Relaxed surfaces of IKCd26Se26 (F-43m)

Miller indices refer to the conventional cell with roughly a = 18.3 Å. A slab's termination, or an adsorbate's site, needn't be the most stable one. Unless it was free, the lattice is the bulk crystal's, which may come from another functional.

A (110) slab (52 Cd, 2 I, 2 K and 52 Se atoms), relaxed in r2SCAN with the first 36 atoms held:
108
Lattice="13.1286 0 0 0 18.5667 0 0 0 26.5414" pbc="T T F"
Se 2.427 2.925 12.197
Se 10.701 2.925 12.197
Se 6.564 3.072 12.197
K 0 4.642 12.197
Cd 4.417 4.593 12.197
Cd 8.711 4.593 12.197
Se 2.165 9.254 12.197
I 6.564 9.283 12.197
Se 10.964 9.254 12.197
Cd 0 10.824 12.197
Cd 4.083 11.038 12.197
Cd 9.046 11.038 12.197
Se 2.185 15.47 12.197
Se 6.564 15.495 12.197
Se 10.944 15.47 12.197
Cd 0 17.026 12.197
Cd 4.378 17.021 12.197
Cd 8.75 17.021 12.197
Cd 6.564 13.973 14.344
Se 0 0.029 14.362
Se 4.392 0 14.369
Se 8.736 0 14.369
Cd 2.243 1.518 14.372
Cd 6.564 1.546 14.383
Cd 10.886 1.518 14.372
Se 4.344 6.173 14.376
Se 8.785 6.173 14.376
Cd 2.174 7.765 14.44
Cd 10.954 7.765 14.44
Se 0 12.38 14.382
Se 4.385 12.394 14.418
Se 8.743 12.394 14.418
Cd 2.193 13.925 14.39
Cd 10.936 13.925 14.39
Se 0 6.358 14.624
Cd 6.564 7.529 14.678
Se 2.221 9.335 7.634
Se 10.907 9.335 7.634
Se 2.177 2.946 7.736
Se 10.952 2.946 7.736
Se 6.564 9.29 7.666
Se 6.564 15.291 7.66
Se 2.164 15.375 7.687
Se 10.964 15.375 7.687
Se 6.564 3.029 7.786
Cd 0 4.25 8.312
Cd 0 10.469 8.337
Cd 4.392 16.531 8.341
Cd 8.737 16.531 8.341
Cd 4.33 4.177 8.436
Cd 8.799 4.177 8.436
Cd 4.383 10.5 8.373
Cd 8.746 10.5 8.373
Cd 0 16.625 8.391
Cd 6.564 7.537 9.588
Se 0 6.427 9.678
Cd 2.178 7.867 9.831
Cd 10.95 7.867 9.831
Cd 2.149 14.016 9.934
Cd 10.98 14.016 9.934
Cd 2.239 1.532 9.965
Cd 6.564 1.546 9.965
Cd 10.889 1.532 9.965
Se 4.37 12.496 10.044
Se 8.759 12.496 10.044
Cd 6.564 14.036 9.969
Se 4.41 18.524 10.01
Se 8.718 18.524 10.01
Se 0 0.042 10.07
Se 4.331 6.24 10.061
Se 8.797 6.24 10.061
Se 0 12.428 10.073
Cd 0 16.804 16.295
Se 6.564 3.134 16.539
Se 2.146 3.205 16.478
Se 10.983 3.205 16.478
Se 2.257 9.409 16.511
Se 10.872 9.409 16.511
Cd 4.492 16.93 16.48
Cd 8.637 16.93 16.48
Cd 4.371 4.72 16.636
Cd 8.758 4.72 16.636
Se 6.564 9.348 16.562
Cd 0 10.846 16.633
Se 6.564 15.368 16.564
Se 2.225 15.469 16.565
Se 10.904 15.469 16.565
Cd 0 4.868 16.8
Cd 4.444 11.006 16.779
Cd 8.685 11.006 16.779
Cd 2.568 1.253 18.038
Cd 10.561 1.253 18.038
Cd 6.564 1.072 18.118
Cd 2.171 7.437 18.195
Cd 10.958 7.437 18.195
Cd 2.214 13.378 18.241
Cd 10.915 13.378 18.241
Cd 6.564 7.351 18.251
I 0 0.014 18.808
Se 4.347 6.132 18.847
Se 8.781 6.132 18.847
Se 4.437 18.329 18.819
Se 8.692 18.329 18.819
Se 0 12.242 18.856
Se 0 6.242 19.023
Se 4.344 12.275 18.988
Se 8.785 12.275 18.988
K 6.564 14.444 19.596

A (110) slab (52 Cd, 2 I, 2 K and 52 Se atoms), relaxed in r2SCAN with the first 36 atoms held:
108
Lattice="13.1286 0 0 0 18.5667 0 0 0 27.087" pbc="T T F"
Se 6.564 3.097 12.446
Cd 0 4.69 12.409
Se 2.172 9.283 12.433
Se 6.564 9.313 12.426
Se 10.956 9.283 12.433
Cd 0 10.829 12.447
Cd 4.322 10.802 12.436
Cd 8.807 10.802 12.436
Se 2.22 15.456 12.44
Se 10.908 15.456 12.44
Se 2.179 3.111 12.482
Se 10.95 3.111 12.482
Cd 4.372 4.642 12.454
Cd 8.757 4.642 12.454
Cd 4.39 17.048 12.504
Cd 8.739 17.048 12.504
Se 6.564 15.641 12.689
Cd 0 16.812 12.743
Cd 6.564 7.529 14.344
Se 0 6.358 14.398
Cd 6.564 1.546 14.639
Se 4.344 6.173 14.647
Se 8.785 6.173 14.647
Cd 2.174 7.765 14.583
Cd 10.954 7.765 14.583
Se 0 12.38 14.641
Se 4.385 12.394 14.605
Se 8.743 12.394 14.605
Cd 2.193 13.925 14.633
Cd 10.936 13.925 14.633
Se 0 0.029 14.661
Se 4.392 0 14.654
Se 8.736 0 14.654
Cd 2.243 1.518 14.651
Cd 10.886 1.518 14.651
Cd 6.564 13.973 14.678
Se 6.564 16.359 7.043
Se 2.223 3.043 7.926
Se 10.906 3.043 7.926
Se 2.159 9.146 7.946
Se 10.97 9.146 7.946
Se 6.564 3.034 7.962
Se 6.564 9.189 7.964
Se 2.373 15.384 8.004
Se 10.755 15.384 8.004
Cd 4.452 17.01 8.286
Cd 8.676 17.01 8.286
Cd 0 16.148 8.395
Cd 0 4.226 8.566
Cd 4.407 4.301 8.62
Cd 8.722 4.301 8.62
Cd 0 10.393 8.663
Cd 4.335 10.355 8.676
Cd 8.794 10.355 8.676
K 6.564 14.402 9.659
Cd 6.564 1.62 10.197
Cd 2.412 1.811 10.214
Cd 10.717 1.811 10.214
Se 0 6.212 10.228
Cd 2.168 7.782 10.191
Cd 6.564 7.808 10.182
Cd 10.961 7.782 10.191
Cd 2.267 13.875 10.216
Cd 10.862 13.875 10.216
I 0 18.555 10.233
Se 4.386 0.071 10.344
Se 8.743 0.071 10.344
Se 4.375 6.254 10.336
Se 8.753 6.254 10.336
Se 4.377 12.337 10.323
Se 8.752 12.337 10.323
Se 0 12.442 10.296
Se 2.179 9.355 16.743
Se 10.95 9.355 16.743
Se 2.188 3.054 16.764
Se 10.941 3.054 16.764
Se 6.564 3.159 16.791
Se 2.189 15.537 16.751
Se 10.94 15.537 16.751
Cd 4.297 4.592 16.871
Cd 8.831 4.592 16.871
I 6.564 9.272 16.854
Cd 0 10.903 16.89
Cd 4.152 11.094 16.873
Cd 8.976 11.094 16.873
Se 6.564 15.496 16.859
Cd 0 17.092 16.905
Cd 4.397 17.066 16.896
Cd 8.732 17.066 16.896
K 0 5.119 17.428
Cd 2.229 1.072 18.411
Cd 6.564 1.11 18.424
Cd 10.899 1.072 18.411
Cd 6.564 13.51 18.521
Cd 2.158 13.584 18.467
Cd 10.971 13.584 18.467
Cd 6.564 6.864 18.692
Cd 2.112 7.726 18.801
Cd 11.017 7.726 18.801
Se 4.191 6.101 19.083
Se 8.938 6.101 19.083
Se 0 12.317 19.125
Se 4.405 18.429 19.141
Se 8.723 18.429 19.141
Se 0 18.473 19.123
Se 4.342 12.326 19.161
Se 8.787 12.326 19.161
Se 0 7.075 20.044
